Relaxed structures from a DFT study of OH adsorbed on Rh(111) precovered with 7.0 Cl per nm²

They can include metastable forms and reference structures, such as a clean host or a free molecule. Learned potentials proposed many of the starting structures, and made any amorphous part.

A slab (Cl7HORh64), relaxed in rev-vdW-DF2 with the first 32 atoms held:
73
Lattice="10.7803 0 0 -5.3901 9.336 0 0 0 22.5" pbc="T T F"
Rh 0 1.556 6
Rh 2.695 1.556 6
Rh 5.39 1.556 6
Rh 8.085 1.556 6
Rh -1.347 3.89 6
Rh 1.347 3.89 6
Rh 4.043 3.89 6
Rh 6.738 3.89 6
Rh -2.695 6.224 6
Rh 0 6.224 6
Rh 2.695 6.224 6
Rh 5.39 6.224 6
Rh -4.043 8.558 6
Rh -1.348 8.558 6
Rh 1.348 8.558 6
Rh 4.043 8.558 6
Rh 1.347 0.778 8.2
Rh 4.043 0.778 8.2
Rh 6.738 0.778 8.2
Rh 9.433 0.778 8.2
Rh 0 3.112 8.2
Rh 2.695 3.112 8.2
Rh 5.39 3.112 8.2
Rh 8.085 3.112 8.2
Rh -1.347 5.446 8.2
Rh 1.347 5.446 8.2
Rh 4.043 5.446 8.2
Rh 6.738 5.446 8.2
Rh -2.695 7.78 8.2
Rh 0 7.78 8.2
Rh 2.695 7.78 8.2
Rh 5.39 7.78 8.2
Rh 2.693 0.019 10.372
Rh 8.083 0.024 10.385
Rh -1.347 2.349 10.381
Rh 1.338 2.328 10.367
Rh 4.047 2.326 10.367
Rh 6.733 2.35 10.383
Rh -0.012 4.646 10.4
Rh 5.394 4.647 10.402
Rh -2.697 4.672 10.399
Rh 2.693 4.675 10.368
Rh -4.043 7.003 10.358
Rh -1.352 7.002 10.359
Rh 1.337 7.002 10.366
Rh 4.047 7.001 10.365
Rh 0.001 9.326 10.399
Rh 5.386 9.329 10.397
Rh 2.692 1.544 12.529
Rh 8.083 1.52 12.505
Rh 1.348 3.888 12.525
Rh 4.034 3.893 12.528
Rh -2.698 6.245 12.51
Rh 0.008 6.22 12.539
Rh 2.692 6.218 12.519
Rh 5.377 6.224 12.543
Rh -4.062 8.571 12.539
Rh -1.333 8.574 12.542
Rh 1.32 8.553 12.546
Rh 4.068 8.554 12.54
Rh 0.006 1.52 12.573
Rh 5.387 1.516 12.568
Rh -1.279 3.906 12.64
Rh 6.657 3.904 12.652
O 8.07 2.999 13.947
Cl 2.684 3.101 14.396
Cl 2.685 7.701 14.404
Cl -2.704 7.87 14.397
Cl -0.423 5.208 14.616
Cl 5.806 5.19 14.614
Cl -0.196 1.18 14.834
Cl 5.536 1.174 14.834
H 8.044 2.865 14.918

A slab (Cl7HORh64), relaxed in rev-vdW-DF2 with the first 32 atoms held:
73
Lattice="10.7803 0 0 -5.3901 9.336 0 0 0 22.5" pbc="T T F"
Rh 0 1.556 6
Rh 2.695 1.556 6
Rh 5.39 1.556 6
Rh 8.085 1.556 6
Rh -1.347 3.89 6
Rh 1.347 3.89 6
Rh 4.043 3.89 6
Rh 6.738 3.89 6
Rh -2.695 6.224 6
Rh 0 6.224 6
Rh 2.695 6.224 6
Rh 5.39 6.224 6
Rh -4.043 8.558 6
Rh -1.348 8.558 6
Rh 1.348 8.558 6
Rh 4.043 8.558 6
Rh 1.347 0.778 8.2
Rh 4.043 0.778 8.2
Rh 6.738 0.778 8.2
Rh 9.433 0.778 8.2
Rh 0 3.112 8.2
Rh 2.695 3.112 8.2
Rh 5.39 3.112 8.2
Rh 8.085 3.112 8.2
Rh -1.347 5.446 8.2
Rh 1.347 5.446 8.2
Rh 4.043 5.446 8.2
Rh 6.738 5.446 8.2
Rh -2.695 7.78 8.2
Rh 0 7.78 8.2
Rh 2.695 7.78 8.2
Rh 5.39 7.78 8.2
Rh -0.001 0.025 10.392
Rh 5.39 0.016 10.385
Rh 1.343 2.348 10.381
Rh 4.039 2.331 10.373
Rh 6.733 2.35 10.382
Rh 9.433 2.33 10.369
Rh -2.689 4.662 10.379
Rh -0.001 4.686 10.382
Rh 2.701 4.67 10.365
Rh 5.395 4.685 10.382
Rh -4.044 7.02 10.391
Rh -1.35 6.999 10.376
Rh 1.345 7.018 10.389
Rh 4.041 7 10.375
Rh -2.695 9.333 10.372
Rh 2.693 9.331 10.371
Rh 2.693 1.537 12.538
Rh 8.071 1.533 12.526
Rh 5.359 1.576 12.547
Rh 1.379 3.914 12.514
Rh 4.045 3.872 12.539
Rh 6.766 3.912 12.546
Rh -2.692 6.196 12.546
Rh 5.366 6.242 12.55
Rh -1.353 8.541 12.545
Rh 4.044 8.536 12.546
Rh -4.025 8.582 12.54
Rh -0.048 1.596 12.573
Rh -1.339 3.856 12.557
Rh -0.033 6.245 12.554
Rh 2.693 6.198 12.552
Rh 1.377 8.58 12.554
O -0.727 2.747 14.215
Cl 1.842 0.514 14.535
Cl 7.428 0.48 14.543
Cl 4.723 2.765 14.537
Cl 4.677 7.368 14.541
Cl -0.643 7.48 14.542
Cl 1.885 5 14.571
Cl 7.435 5.065 14.551
H 0.018 3.18 14.685

A slab (Cl7HORh64), relaxed in rev-vdW-DF2 with the first 32 atoms held:
73
Lattice="10.7803 0 0 -5.3901 9.336 0 0 0 22.5" pbc="T T F"
Rh 0 1.556 6
Rh 2.695 1.556 6
Rh 5.39 1.556 6
Rh 8.085 1.556 6
Rh -1.347 3.89 6
Rh 1.347 3.89 6
Rh 4.043 3.89 6
Rh 6.738 3.89 6
Rh -2.695 6.224 6
Rh 0 6.224 6
Rh 2.695 6.224 6
Rh 5.39 6.224 6
Rh -4.043 8.558 6
Rh -1.348 8.558 6
Rh 1.348 8.558 6
Rh 4.043 8.558 6
Rh 1.347 0.778 8.2
Rh 4.043 0.778 8.2
Rh 6.738 0.778 8.2
Rh 9.433 0.778 8.2
Rh 0 3.112 8.2
Rh 2.695 3.112 8.2
Rh 5.39 3.112 8.2
Rh 8.085 3.112 8.2
Rh -1.347 5.446 8.2
Rh 1.347 5.446 8.2
Rh 4.043 5.446 8.2
Rh 6.738 5.446 8.2
Rh -2.695 7.78 8.2
Rh 0 7.78 8.2
Rh 2.695 7.78 8.2
Rh 5.39 7.78 8.2
Rh 2.689 4.675 10.34
Rh 6.734 6.999 10.35
Rh 0 -0.001 10.373
Rh 2.692 0.007 10.351
Rh 5.38 0.004 10.378
Rh 8.081 0.016 10.405
Rh -1.343 2.347 10.391
Rh 1.347 2.346 10.351
Rh 4.049 2.332 10.408
Rh 6.737 2.348 10.399
Rh -0.015 4.654 10.388
Rh 5.388 4.68 10.389
Rh 8.082 4.672 10.416
Rh -1.347 6.995 10.355
Rh 1.338 7.014 10.408
Rh 4.02 7.012 10.357
Rh 0.046 1.544 12.524
Rh 8.13 1.567 12.531
Rh 1.374 3.894 12.515
Rh 4.045 3.887 12.543
Rh -2.717 6.222 12.526
Rh 0 6.21 12.532
Rh 2.67 6.232 12.535
Rh -4.043 8.563 12.49
Rh -1.338 8.564 12.522
Rh 4.023 8.556 12.549
Rh 5.373 1.548 12.575
Rh 2.695 1.575 12.557
Rh 6.681 3.932 12.573
Rh 5.359 6.245 12.554
Rh 1.335 8.568 12.578
Rh -1.334 3.848 12.755
O 8.811 2.459 14.227
Cl 2.822 4.695 14.435
Cl -2.65 7.776 14.388
Cl 1.329 1.556 14.534
Cl 4.735 7.546 14.537
Cl 6.037 0.368 14.557
Cl -0.535 5.233 14.601
H 8.062 2.893 14.72
Cl 6.427 4.189 14.863

A slab (Cl7HORh64), relaxed in rev-vdW-DF2 with the first 32 atoms held:
73
Lattice="10.7803 0 0 -5.3901 9.336 0 0 0 22.5" pbc="T T F"
Rh 0 1.556 6
Rh 2.695 1.556 6
Rh 5.39 1.556 6
Rh 8.085 1.556 6
Rh -1.347 3.89 6
Rh 1.347 3.89 6
Rh 4.043 3.89 6
Rh 6.738 3.89 6
Rh -2.695 6.224 6
Rh 0 6.224 6
Rh 2.695 6.224 6
Rh 5.39 6.224 6
Rh -4.043 8.558 6
Rh -1.348 8.558 6
Rh 1.348 8.558 6
Rh 4.043 8.558 6
Rh 1.347 0.778 8.2
Rh 4.043 0.778 8.2
Rh 6.738 0.778 8.2
Rh 9.433 0.778 8.2
Rh 0 3.112 8.2
Rh 2.695 3.112 8.2
Rh 5.39 3.112 8.2
Rh 8.085 3.112 8.2
Rh -1.347 5.446 8.2
Rh 1.347 5.446 8.2
Rh 4.043 5.446 8.2
Rh 6.738 5.446 8.2
Rh -2.695 7.78 8.2
Rh 0 7.78 8.2
Rh 2.695 7.78 8.2
Rh 5.39 7.78 8.2
Rh 1.35 2.334 10.348
Rh 8.082 0.009 10.37
Rh -1.344 2.333 10.369
Rh 4.025 2.333 10.395
Rh 6.724 2.337 10.373
Rh -2.682 4.668 10.397
Rh -0.014 4.683 10.365
Rh 2.675 4.667 10.385
Rh 5.396 4.657 10.395
Rh -1.352 7.013 10.411
Rh 1.354 6.995 10.401
Rh 4.045 6.987 10.389
Rh 6.735 7.004 10.375
Rh -2.692 9.33 10.358
Rh 0.013 9.327 10.375
Rh 5.375 9.331 10.365
Rh -0.028 1.525 12.492
Rh 2.68 1.573 12.528
Rh 5.372 1.568 12.539
Rh 8.073 1.573 12.541
Rh 6.739 3.861 12.547
Rh 5.422 6.229 12.549
Rh -4.061 8.552 12.525
Rh 1.381 8.564 12.548
Rh 4.028 8.568 12.55
Rh -1.301 3.916 12.555
Rh 1.301 3.898 12.558
Rh 4.007 3.878 12.564
Rh 2.696 6.177 12.559
Rh -2.702 6.256 12.57
Rh -0.025 6.275 12.586
Rh -1.32 8.568 12.557
O 0.011 3.618 14.158
Cl 1.217 0.745 14.402
Cl 4.6 0.539 14.526
Cl 7.541 2.801 14.532
Cl 6.749 6.33 14.547
Cl 2.763 8.48 14.532
Cl 3.362 4.929 14.563
H -0.01 4.46 14.695
Cl -0.166 6.479 14.896

A slab (Cl7HORh64), relaxed in rev-vdW-DF2 with the first 32 atoms held:
73
Lattice="10.7803 0 0 -5.3901 9.336 0 0 0 22.5" pbc="T T F"
Rh 0 1.556 6
Rh 2.695 1.556 6
Rh 5.39 1.556 6
Rh 8.085 1.556 6
Rh -1.347 3.89 6
Rh 1.347 3.89 6
Rh 4.043 3.89 6
Rh 6.738 3.89 6
Rh -2.695 6.224 6
Rh 0 6.224 6
Rh 2.695 6.224 6
Rh 5.39 6.224 6
Rh -4.043 8.558 6
Rh -1.348 8.558 6
Rh 1.348 8.558 6
Rh 4.043 8.558 6
Rh 1.347 0.778 8.2
Rh 4.043 0.778 8.2
Rh 6.738 0.778 8.2
Rh 9.433 0.778 8.2
Rh 0 3.112 8.2
Rh 2.695 3.112 8.2
Rh 5.39 3.112 8.2
Rh 8.085 3.112 8.2
Rh -1.347 5.446 8.2
Rh 1.347 5.446 8.2
Rh 4.043 5.446 8.2
Rh 6.738 5.446 8.2
Rh -2.695 7.78 8.2
Rh 0 7.78 8.2
Rh 2.695 7.78 8.2
Rh 5.39 7.78 8.2
Rh 2.686 0.015 10.398
Rh 5.387 0.005 10.37
Rh 8.08 0.001 10.355
Rh 1.344 2.327 10.371
Rh 6.73 2.326 10.405
Rh -1.357 2.351 10.368
Rh 4.042 2.352 10.4
Rh -0.001 4.667 10.361
Rh 2.695 4.683 10.372
Rh 5.395 4.676 10.389
Rh 8.073 4.668 10.367
Rh -1.364 7.019 10.376
Rh 1.334 6.997 10.364
Rh 4.047 7.008 10.394
Rh 6.728 6.981 10.409
Rh 5.386 9.331 10.362
Rh 0.002 1.568 12.521
Rh 8.072 1.562 12.534
Rh -1.343 3.886 12.522
Rh 1.345 3.882 12.539
Rh 4.062 3.924 12.521
Rh -2.696 6.227 12.536
Rh 0.002 6.221 12.514
Rh 2.638 6.239 12.527
Rh -4.038 8.543 12.54
Rh 1.338 8.537 12.543
Rh -1.347 8.575 12.543
Rh 4.043 8.564 12.513
Rh 5.405 1.533 12.563
Rh 2.655 1.585 12.568
Rh 6.763 3.838 12.579
Rh 5.403 6.195 12.745
O 4.379 5.045 14.194
Cl 9.417 0.86 14.401
Cl -1.264 5.427 14.402
Cl 4.553 0.418 14.534
Cl 2.006 7.365 14.535
Cl 1.864 2.785 14.557
Cl 6.351 7.537 14.616
H 5.089 4.59 14.727
Cl 6.816 3.457 14.877
